Relaxed surfaces of Sc7B12BiPb (P3m1)

Miller indices refer to the conventional cell with roughly a = 3.2 Å, c = 29.7 Å. A slab's termination, or an adsorbate's site, needn't be the most stable one. Unless it was free, the lattice is the bulk crystal's, which may come from another functional.

A (01-14) slab (60 B, 5 Bi, 5 Pb and 35 Sc atoms), relaxed in r2SCAN+rVV10 with the first 35 atoms held:
105
Lattice="3.1757 0 0 0 31.6977 0 0 0 27.7522" pbc="T T F"
Bi 0 15.418 11.625
B 0 31.327 11.603
B 1.588 7.16 11.749
Sc 1.588 12.654 11.671
B 0 24.096 12.324
B 1.588 31.645 12.463
B 0 7.478 12.609
Sc 1.588 26.088 12.564
Sc 0 1.909 12.715
B 0 28.036 12.821
Sc 1.588 9.428 12.864
B 1.588 3.871 12.966
Pb 1.588 19.697 12.974
B 0 11.413 13.107
B 1.588 28.355 13.68
B 0 4.189 13.826
Sc 1.588 22.85 13.763
Sc 0 30.32 13.931
B 1.588 11.742 13.963
B 0 24.735 14.043
Sc 1.588 6.151 14.077
B 1.588 0.584 14.182
Sc 0 13.609 14.25
Bi 1.588 16.372 14.205
B 0 8.115 14.328
B 1.588 25.05 14.903
B 0 0.902 15.042
Sc 0 27.043 15.144
B 1.588 8.433 15.188
Sc 1.588 2.863 15.294
Sc 0 10.383 15.444
B 1.588 28.991 15.4
B 0 4.826 15.545
Pb 0 20.652 15.554
B 1.588 12.368 15.687
Pb 1.588 18.448 6.947
Sc 0 0.109 7.626
Sc 1.588 7.548 7.621
B 0 5.775 7.664
B 0 26.393 8.017
B 1.588 1.808 8.055
B 0 9.352 8.193
Sc 1.588 21.399 8.164
B 1.588 26.538 8.444
B 0 2.24 8.726
Sc 1.588 4.235 8.802
B 1.588 9.739 8.834
Bi 1.588 14.266 8.788
Sc 0 28.601 8.79
Sc 0 11.607 9.031
B 0 22.723 9.13
B 1.588 30.469 9.117
B 0 6.232 9.252
Pb 0 18.809 9.839
B 1.588 23.09 9.844
B 0 30.743 9.923
Sc 0 25.055 9.982
B 1.588 6.518 10.08
Sc 1.588 0.99 10.242
B 1.588 27.125 10.24
B 0 2.969 10.401
Sc 0 8.461 10.353
B 1.588 10.46 10.554
B 0 27.42 11.085
B 1.588 3.276 11.25
Sc 0 21.803 11.256
B 0 10.8 11.389
Sc 1.588 29.371 11.359
Sc 0 5.198 11.504
B 1.588 23.764 11.491
B 0 29.3 16.226
B 1.588 5.132 16.375
Sc 0 23.748 16.384
B 0 12.687 16.53
Sc 1.588 31.263 16.499
Sc 0 7.126 16.572
B 1.588 25.641 16.606
B 0 1.522 16.779
Sc 1.588 14.647 16.805
B 1.588 9.073 16.854
Bi 0 17.446 17.423
B 0 25.964 17.444
B 1.588 1.81 17.623
Sc 1.588 27.96 17.616
B 0 9.35 17.684
Sc 0 3.893 17.879
B 0 29.893 17.923
B 1.588 5.851 18.089
Sc 1.588 11.337 18.142
B 0 13.323 18.192
Pb 1.588 21.731 18.484
B 0 6.225 18.725
B 1.588 30.17 18.732
B 1.588 13.68 18.903
Sc 1.588 24.833 18.946
Sc 0 0.334 19.065
B 0 26.694 19.126
Sc 1.588 8.019 19.315
B 0 9.791 19.276
B 1.588 2.398 19.418
B 0 2.548 19.843
Sc 0 15.08 19.804
B 1.588 27.107 19.795
Sc 0 28.835 20.214
Bi 1.588 17.776 20.311

A (10-14) slab (60 B, 5 Bi, 5 Pb and 35 Sc atoms), relaxed in r2SCAN+rVV10 with the first 35 atoms held:
105
Lattice="3.1757 0 0 0 31.6977 0 0 0 27.7525" pbc="T T F"
Pb 0 12.38 11.595
B 0 28.251 11.603
Sc 1.588 15.214 11.666
B 1.588 20.719 11.749
B 0 3.788 12.326
B 1.588 27.933 12.463
Sc 1.588 1.792 12.565
B 0 20.401 12.609
Sc 0 25.971 12.715
B 0 31.54 12.821
Bi 1.588 8.1 12.944
Sc 1.588 18.452 12.865
B 1.588 24.009 12.966
B 0 16.463 13.106
B 1.588 31.222 13.68
Sc 1.588 5.018 13.758
B 0 23.691 13.826
Sc 0 29.259 13.931
B 0 3.141 14.041
B 1.588 16.142 13.965
Sc 1.588 21.729 14.078
Pb 1.588 11.425 14.174
Sc 0 14.259 14.246
B 1.588 27.297 14.183
B 0 19.764 14.328
B 1.588 2.833 14.905
B 0 26.978 15.042
Sc 0 0.838 15.144
B 1.588 19.447 15.188
Sc 1.588 25.016 15.294
Sc 0 17.498 15.444
B 1.588 30.586 15.4
Bi 0 7.146 15.523
B 0 23.055 15.546
B 1.588 15.508 15.685
Bi 1.588 9.367 6.989
Sc 1.588 20.316 7.625
Sc 0 27.766 7.627
B 0 22.088 7.661
B 0 1.487 8.018
B 1.588 26.067 8.055
Sc 1.588 6.566 8.234
B 0 18.492 8.196
B 1.588 1.338 8.446
B 0 25.635 8.725
Pb 1.588 13.4 8.83
B 1.588 18.117 8.837
Sc 1.588 23.638 8.801
Sc 0 30.974 8.787
Sc 0 16.249 9.048
B 0 5.128 9.104
B 1.588 29.106 9.117
B 0 21.641 9.251
B 1.588 4.783 9.821
Bi 0 9.047 9.822
B 0 28.833 9.922
Sc 0 2.815 9.986
B 1.588 21.355 10.079
B 1.588 0.749 10.239
Sc 1.588 26.889 10.242
Sc 0 19.412 10.35
B 0 24.906 10.4
B 1.588 17.412 10.56
B 0 0.459 11.085
Sc 0 6.055 11.227
B 1.588 24.601 11.249
B 0 17.081 11.399
Sc 1.588 30.206 11.361
B 1.588 4.104 11.487
Sc 0 22.679 11.502
B 0 30.274 16.225
Sc 0 4.091 16.391
B 1.588 22.744 16.381
B 0 15.199 16.519
Sc 1.588 28.306 16.497
B 1.588 2.21 16.609
Sc 0 20.767 16.569
B 0 26.35 16.78
Sc 1.588 13.31 16.899
B 1.588 18.841 16.87
Pb 0 10.422 17.313
B 0 1.898 17.456
B 1.588 26.063 17.624
Sc 1.588 31.604 17.617
B 0 18.55 17.725
Sc 1.588 16.622 17.943
Sc 0 23.96 17.893
B 0 29.672 17.92
B 1.588 22.006 18.1
B 0 14.719 18.21
Bi 1.588 5.949 18.452
B 0 21.603 18.74
B 1.588 29.39 18.726
Sc 1.588 2.993 18.962
B 1.588 14.546 19.033
B 0 1.147 19.14
Sc 0 27.533 19.062
B 0 17.873 19.305
Sc 1.588 19.804 19.302
B 1.588 25.471 19.421
B 1.588 0.713 19.807
B 0 25.321 19.845
Pb 1.588 12.26 20
Sc 0 30.7 20.225
Sc 0 15.688 20.382
